Relaxed crystal structures

Y4CS3 (I4/mmm), relaxed in r2SCAN:
{"group": "I4/mmm", "cell": {"a": 5.437, "c": 10.919}, "sites": [["Y", "4c", 0, 0.5, 0], ["Y", "4e", 0, 0, 0.2231], ["C", "2a", 0, 0, 0], ["S", "2b", 0, 0, 0.5], ["S", "4d", 0, 0.5, 0.25]]}

Sc3CS2 (R-3m), relaxed in r2SCAN:
{"group": "R-3m", "cell": {"a": 3.5, "c": 27.587}, "sites": [["Sc", "6c", 0, 0, 0.3763], ["Sc", "3b", 0, 0, 0.5], ["C", "3a", 0, 0, 0], ["S", "6c", 0, 0, 0.2245]]}

Zr3CS2 (R-3m), relaxed in PBEsol:
{"group": "R-3m", "cell": {"a": 3.378, "c": 28.662}, "sites": [["Zr", "6c", 0, 0, 0.3761], ["Zr", "3b", 0, 0, 0.5], ["C", "3a", 0, 0, 0], ["S", "6c", 0, 0, 0.2268]]}

Sc4CS3 (R-3m), relaxed in r2SCAN:
{"group": "R-3m", "cell": {"a": 3.55, "c": 36.256}, "sites": [["Sc", "6c", 0, 0, 0.366], ["Sc", "6c", 0, 0, 0.1244], ["C", "3a", 0, 0, 0], ["S", "6c", 0, 0, 0.2523], ["S", "3b", 0, 0, 0.5]]}

Y3CS2 (P-3m1), relaxed in PBEsol:
{"group": "P-3m1", "cell": {"a": 3.728, "c": 9.477}, "sites": [["Y", "2d", "1/3", "2/3", 0.1375], ["Y", "1b", 0, 0, 0.5], ["C", "1a", 0, 0, 0], ["S", "2d", "2/3", "1/3", 0.3275]]}

Sc4CS3 (Cmmm), relaxed in r2SCAN:
{"group": "Cmmm", "cell": {"a": 10.222, "b": 7.281, "c": 3.558}, "sites": [["Sc", "4g", 0.2265, 0, 0], ["Sc", "4j", 0, 0.2162, 0.5], ["C", "2a", 0, 0, 0], ["S", "2b", 0.5, 0, 0], ["S", "4f", 0.25, 0.25, 0.5]]}
